Relaxed surfaces of Hf4CoK3BaO12 (P3m1)

Miller indices refer to the conventional cell with roughly a = 5.8 Å, c = 10.0 Å. A slab's termination, or an adsorbate's site, needn't be the most stable one. Unless it was free, the lattice is the bulk crystal's, which may come from another functional.

A (0001) slab (4 Ba, 4 Co, 16 Hf, 12 K and 48 O atoms, net moment 1.8 μB), relaxed in r2SCAN+rVV10 with the first 44 atoms held:
84
Lattice="5.75 0 0 0 9.9282 0 0 0 35.0358" pbc="T T F"
Hf 2.875 1.813 12.305
Hf 0 6.777 12.305
K 0 0.181 13.353
K 2.875 5.145 13.353
O 2.875 0.261 13.908
O 1.501 2.613 13.901
O 4.249 2.613 13.901
O 0 5.225 13.908
O 1.374 7.577 13.901
O 4.376 7.577 13.901
Hf 0 3.5 15.037
Hf 2.875 8.464 15.037
Hf 2.875 1.863 15.399
Hf 0 6.827 15.399
O 2.875 0.135 16.477
O 1.405 2.76 16.454
O 4.345 2.76 16.454
O 0 5.099 16.477
O 1.47 7.724 16.454
O 4.28 7.724 16.454
K 0 0.271 16.926
K 2.875 5.235 16.926
Co 0 3.661 18.109
Co 2.875 8.625 18.109
Ba 2.875 2.026 18.969
O 0 2.078 18.96
O 1.421 4.555 19.017
O 4.329 4.555 19.017
Ba 0 6.99 18.969
O 2.875 7.042 18.96
O 1.454 9.52 19.017
O 4.296 9.52 19.017
Hf 0 0.374 20.227
Hf 2.875 5.338 20.227
O 1.435 1.264 21.444
O 4.315 1.264 21.444
K 0 3.721 21.4
O 1.44 6.228 21.444
O 4.31 6.228 21.444
K 2.875 8.685 21.4
O 2.875 3.729 21.469
O 0 8.693 21.469
Hf 2.875 2.061 22.514
Hf 0 7.025 22.514
Co 0.219 3.458 8.474
O 1.576 4.567 8.531
Co 2.849 8.439 8.454
O 0.115 1.697 8.684
O 1.251 9.092 8.678
Ba 2.977 1.867 8.752
Ba 0.014 6.72 8.786
O 3.142 6.738 8.751
O 4.246 9.434 8.774
O 4.338 4.145 8.976
Hf 0.018 0.173 10.002
Hf 2.91 5.101 9.999
O 1.52 0.899 11.197
O 4.359 1.088 11.218
O 2.729 3.456 11.234
O 1.416 5.999 11.168
O 5.684 8.427 11.222
O 4.304 5.936 11.283
K 5.724 3.489 11.513
K 2.889 8.413 11.517
K 0.011 0.453 23.673
K 2.852 5.409 23.701
O 3.118 0.516 24.022
O 1.375 2.688 24.027
O 4.105 3.065 24.034
O 0.178 5.501 24.028
O 4.333 7.701 24.034
O 1.327 8.044 24.108
Hf 5.722 3.733 25.273
Hf 2.985 8.81 25.278
Hf 2.863 2.114 25.575
Hf 5.639 7.002 25.558
O 1.849 7.241 26.118
O 1.655 3.446 26.443
O 2.306 0.388 26.469
O 4.616 2.47 26.466
O 5.125 5.348 26.478
O 4.578 8.421 26.504
K 0.003 0.536 27.631
K 2.856 5.319 27.62

A (0001) slab (4 Ba, 4 Co, 16 Hf, 12 K and 48 O atoms, net moment 0.4 μB), relaxed in r2SCAN+rVV10 with the first 44 atoms held:
84
Lattice="5.75 0 0 0 9.9282 0 0 0 35.0358" pbc="T T F"
Hf 2.875 1.813 12.305
Hf 0 6.777 12.305
K 0 0.181 13.353
K 2.875 5.145 13.353
O 2.875 0.261 13.908
O 1.501 2.613 13.901
O 4.249 2.613 13.901
O 0 5.225 13.908
O 1.374 7.577 13.901
O 4.376 7.577 13.901
Hf 0 3.5 15.037
Hf 2.875 8.464 15.037
Hf 2.875 1.863 15.399
Hf 0 6.827 15.399
O 2.875 0.135 16.477
O 1.405 2.76 16.454
O 4.345 2.76 16.454
O 0 5.099 16.477
O 1.47 7.724 16.454
O 4.28 7.724 16.454
K 0 0.271 16.926
K 2.875 5.235 16.926
Co 0 3.661 18.109
Co 2.875 8.625 18.109
Ba 2.875 2.026 18.969
O 0 2.078 18.96
O 1.421 4.555 19.017
O 4.329 4.555 19.017
Ba 0 6.99 18.969
O 2.875 7.042 18.96
O 1.454 9.52 19.017
O 4.296 9.52 19.017
Hf 0 0.374 20.227
Hf 2.875 5.338 20.227
O 1.435 1.264 21.444
O 4.315 1.264 21.444
K 0 3.721 21.4
O 1.44 6.228 21.444
O 4.31 6.228 21.444
K 2.875 8.685 21.4
O 2.875 3.729 21.469
O 0 8.693 21.469
Hf 2.875 2.061 22.514
Hf 0 7.025 22.514
Co 5.713 3.407 8.478
O 3.173 6.481 8.512
Co 2.801 8.195 8.491
O 0.114 1.666 8.624
Ba 2.839 1.626 8.753
O 4.077 3.948 8.793
O 1.304 4.468 8.808
Ba 5.735 6.801 8.76
O 1.319 9.145 8.774
O 4.211 9.298 8.915
Hf 5.722 0.121 10.002
Hf 2.867 5.092 10.003
O 1.487 0.956 11.196
O 4.355 1.106 11.222
O 4.377 5.908 11.161
O 1.482 6.068 11.198
O 2.775 3.493 11.283
O 5.695 8.448 11.293
K 5.748 3.461 11.527
K 2.879 8.461 11.516
K 0.01 0.456 23.674
K 2.852 5.407 23.703
O 3.118 0.514 24.019
O 1.378 2.687 24.029
O 4.109 3.063 24.032
O 0.179 5.501 24.026
O 4.332 7.699 24.033
O 1.326 8.043 24.106
Hf 5.723 3.731 25.269
Hf 2.984 8.81 25.276
Hf 2.854 2.116 25.572
Hf 5.637 7.002 25.558
O 1.849 7.24 26.116
O 2.301 0.388 26.465
O 4.61 2.472 26.461
O 1.646 3.439 26.453
O 5.122 5.349 26.474
O 4.578 8.423 26.502
K 0 0.542 27.629
K 2.854 5.315 27.619

A (11-20) slab (4 Ba, 4 Co, 16 Hf, 12 K and 48 O atoms), relaxed in r2SCAN+rVV10:
84
Lattice="9.9282 0 0 0.2478 10.2093 0 0 0 27.4265" pbc="T T F"
K 5.187 1.57 7.581
O 4.134 3.85 8.028
O 2.827 0.381 8.176
O 0.91 5.908 8.246
O 7.289 9.857 8.186
Ba 1.815 3.662 8.934
K 5.086 8.587 9.109
K 8.449 6.092 9.164
O 9.726 1.361 9.31
O 6.878 3.718 9.252
O 0.415 8.84 9.304
Hf 4.977 4.8 9.444
O 3.586 6.331 9.369
Hf 1.755 7.115 9.423
Hf 1.604 0.21 9.546
Hf 8.573 9.97 9.5
Co 8.285 2.788 9.784
O 6.149 6.308 10.501
O 9.349 3.868 10.712
O 2.71 8.918 10.704
O 7.54 1.265 10.81
O 4.297 3.836 10.96
O 1.11 6.278 11.027
O 7.752 8.875 11.023
O 2.404 1.297 11.053
Hf 6.755 7.256 12.092
O 5.271 8.865 12.203
Hf 6.601 0.157 12.286
K 0.046 1.704 12.331
Co 3.312 2.817 12.307
Ba 6.651 3.703 12.341
O 1.801 3.754 12.348
Hf 0.124 5.036 12.335
K 3.438 6.22 12.293
O 8.437 6.234 12.259
Hf 3.529 10.009 12.261
O 4.876 1.224 12.354
K 0.21 8.33 12.384
O 5.895 6.15 13.521
O 7.524 1.25 13.697
O 2.557 1.251 13.724
O 9.212 3.757 13.67
O 2.582 8.902 13.718
O 7.544 8.902 13.706
O 4.246 3.757 13.755
O 0.932 6.15 13.901
K 5.174 8.33 15.038
Hf 1.637 0.158 15.137
O 9.84 1.225 15.073
K 5.009 1.705 15.093
Co 8.277 2.818 15.117
Ba 1.687 3.704 15.083
O 6.765 3.754 15.074
Hf 5.088 5.036 15.089
K 8.403 6.221 15.129
O 3.473 6.235 15.165
O 0.307 8.866 15.219
Hf 8.493 10.01 15.163
Hf 1.791 7.257 15.331
O 7.365 1.298 16.369
O 6.076 6.28 16.395
O 2.786 8.876 16.401
O 9.258 3.838 16.465
O 2.577 1.265 16.612
O 4.386 3.87 16.712
O 7.675 8.92 16.722
O 1.185 6.308 16.921
Co 3.322 2.789 17.64
Hf 6.568 0.213 17.877
Hf 3.609 9.97 17.923
Hf 9.941 4.803 17.979
Hf 6.719 7.116 18
O 4.761 1.363 18.113
O 8.552 6.335 18.055
O 5.379 8.841 18.119
O 1.914 3.718 18.169
K 3.486 6.093 18.258
K 10.05 8.59 18.311
Ba 6.782 3.663 18.489
O 7.79 0.389 19.248
O 5.874 5.909 19.177
O 2.324 9.859 19.237
O 9.101 3.854 19.398
K 0.225 1.573 19.843

A (10-11) slab (6 Ba, 6 Co, 24 Hf, 18 K and 72 O atoms), relaxed in r2SCAN+rVV10 with the first 42 atoms held:
126
Lattice="11.473 0 0 3.0961 11.3035 0 0 0 28.8831" pbc="T T F"
O 3.015 2.733 12.423
K 5.86 2.699 12.394
O 8.752 2.733 12.423
K 11.596 2.699 12.394
Ba 6.049 11.103 12.83
Ba 11.785 11.103 12.83
O 3.23 11.142 12.86
O 8.966 11.142 12.86
O 5.947 8.128 13.232
O 11.684 8.128 13.232
K 3.09 8.568 13.407
K 8.826 8.568 13.407
Hf 5.883 6.166 14.057
Hf 11.62 6.166 14.057
O 4.364 4.774 14.341
O 10.1 4.774 14.341
Hf 2.983 2.994 14.368
Hf 8.72 2.994 14.368
O 1.639 4.776 14.353
O 7.376 4.776 14.353
O 1.572 1.664 14.673
O 4.426 1.691 14.674
O 7.309 1.664 14.673
O 10.162 1.691 14.674
Hf 0.082 0.223 14.87
Hf 5.819 0.223 14.87
O 4.653 10.015 15.097
O 10.39 10.015 15.097
O 7.509 10.062 15.132
O 13.246 10.062 15.132
O 4.539 7.084 15.429
O 7.267 7.123 15.399
O 10.275 7.084 15.429
O 13.004 7.123 15.399
Co 6.023 8.907 15.449
Co 11.759 8.907 15.449
Hf 3.026 5.778 15.719
Hf 8.763 5.778 15.719
K 5.866 3.224 16.326
K 11.602 3.224 16.326
O 2.986 3.753 16.489
O 8.723 3.753 16.489
K 3.006 4.74 7.718
K 8.742 4.74 7.718
O 5.871 4.637 7.825
O 11.607 4.637 7.825
O 3.04 2.028 8.307
O 8.777 2.028 8.307
Ba 5.858 2.054 8.327
Ba 11.594 2.054 8.327
O 3.007 9.561 8.36
O 8.744 9.561 8.36
K 6.076 10.54 8.695
K 11.812 10.54 8.695
Hf 5.878 5.155 9.652
Hf 11.614 5.155 9.652
Hf 3.028 8.333 9.762
Hf 8.765 8.333 9.762
O 4.53 6.873 9.864
O 7.252 6.866 9.855
O 10.266 6.873 9.864
O 12.988 6.866 9.855
O 1.55 3.792 10.13
O 4.482 3.785 10.14
O 7.286 3.792 10.13
O 10.218 3.785 10.14
Hf 3.006 2.379 10.246
Hf 8.743 2.379 10.246
O 1.574 0.815 10.513
O 4.454 0.806 10.541
O 7.311 0.815 10.513
O 10.19 0.806 10.541
O 4.426 9.26 11.007
O 10.162 9.26 11.007
Co 3.237 11.114 10.975
Co 8.974 11.114 10.975
O 7.408 9.206 11.052
O 13.144 9.206 11.052
Hf 5.906 7.843 11.213
Hf 11.642 7.843 11.213
K 3.016 5.321 11.756
K 8.752 5.321 11.756
O 5.867 5.886 12.05
O 11.603 5.886 12.05
K 2.984 0.636 16.935
K 8.72 0.636 16.935
O 0.142 0.413 17.045
O 5.879 0.413 17.045
Ba 3.166 8.984 17.243
Ba 8.903 8.984 17.243
O 6.071 9.069 17.418
O 11.807 9.069 17.418
O 3.038 6.013 17.741
O 8.774 6.013 17.741
K 5.973 6.396 17.913
K 11.709 6.396 17.914
Hf 2.988 3.967 18.517
Hf 8.725 3.967 18.517
O 1.442 2.583 18.658
O 4.492 2.574 18.706
O 7.179 2.583 18.658
O 10.228 2.574 18.706
Hf 5.854 0.743 19.026
Hf 11.591 0.743 19.026
Hf 6.057 9.305 19.321
Hf 11.794 9.305 19.321
O 7.468 10.8 19.438
O 13.205 10.8 19.438
O 4.702 10.827 19.481
O 10.438 10.827 19.481
Co 3.17 6.759 19.614
Co 8.906 6.759 19.614
O 4.581 7.881 19.597
O 10.318 7.881 19.597
O 7.49 7.85 19.664
O 13.227 7.85 19.664
O 1.664 4.876 19.825
O 4.349 4.948 19.797
O 7.4 4.876 19.825
O 10.086 4.948 19.797
Hf 5.864 3.603 19.951
Hf 11.6 3.603 19.951
O 5.871 1.922 20.929
O 11.608 1.922 20.929
K 2.991 1.262 21.026
K 8.728 1.261 21.026

A (10-12) slab (4 Ba, 4 Co, 16 Hf, 12 K and 48 O atoms, net moment 0.3 μB), relaxed in r2SCAN+rVV10 with the first 31 atoms held:
84
Lattice="5.75 0 0 0 14.4146 0 0 0 29.3334" pbc="T T F"
O 0 11.433 12.078
K 2.875 11.488 12.121
Ba 0 14.406 12.637
O 2.875 14.376 12.68
K 2.875 2.677 12.836
Hf 0 5.241 12.941
O 0 3.091 13.056
O 1.501 6.671 13.115
O 4.249 6.671 13.115
Hf 2.875 8.366 13.675
O 1.435 9.686 13.866
O 4.315 9.686 13.866
Hf 0 11.177 14.095
O 1.454 12.586 14.394
O 4.296 12.586 14.394
Co 2.875 13.861 14.402
O 1.47 1.254 14.932
O 4.28 1.254 14.932
Hf 0 2.635 15.042
O 0 4.822 14.959
K 2.875 5.272 15.294
O 2.875 7.929 15.593
K 0 7.983 15.636
O 0 10.872 16.196
Ba 2.875 10.902 16.153
K 0 13.587 16.352
Hf 2.875 1.736 16.457
O 1.374 3.167 16.631
O 4.376 3.167 16.631
O 2.875 14.002 16.572
Hf 0 4.862 17.191
O 1.452 8.356 7.953
O 4.298 8.356 7.953
O 0 11.64 7.964
K 2.875 12.196 8.103
Hf 0 9.666 8.258
K 0 0.657 8.526
O 2.875 0.923 8.587
K 0 6.166 8.557
O 0 3.505 9.147
Ba 2.875 3.446 9.246
Hf 2.875 8.611 9.361
O 2.875 6.498 9.592
O 1.366 10.14 9.793
O 4.384 10.14 9.793
Hf 0 11.874 10.13
O 1.427 13.263 10.263
O 4.323 13.263 10.263
Hf 2.875 0.284 10.414
Co 0 2.983 10.835
O 1.413 1.759 10.907
O 4.337 1.759 10.907
O 1.399 4.705 11.456
O 4.351 4.705 11.456
Hf 2.875 6.132 11.531
O 2.875 8.267 11.498
K 0 8.759 11.747
O 1.437 6.154 17.51
O 4.313 6.154 17.51
Hf 2.875 7.71 17.636
Co 0 10.331 17.885
O 1.419 9.05 18.065
O 4.331 9.05 18.065
O 1.405 12.107 18.371
O 4.345 12.107 18.371
O 2.875 1.365 18.538
Hf 2.875 13.454 18.53
K 0 1.608 18.767
K 2.875 4.251 18.888
O 0 4.219 19.11
Ba 0 7.42 19.705
O 2.875 7.366 19.834
Hf 0 12.601 19.826
O 1.54 14.019 20.128
O 4.21 14.019 20.128
K 2.875 10.188 20.152
Hf 2.875 1.264 20.559
O 0 10.973 20.726
O 1.425 2.487 20.991
O 4.325 2.487 20.991
Hf 0 3.95 21.026
Co 2.875 6.171 21.166
O 1.32 5.441 21.475
O 4.43 5.441 21.475
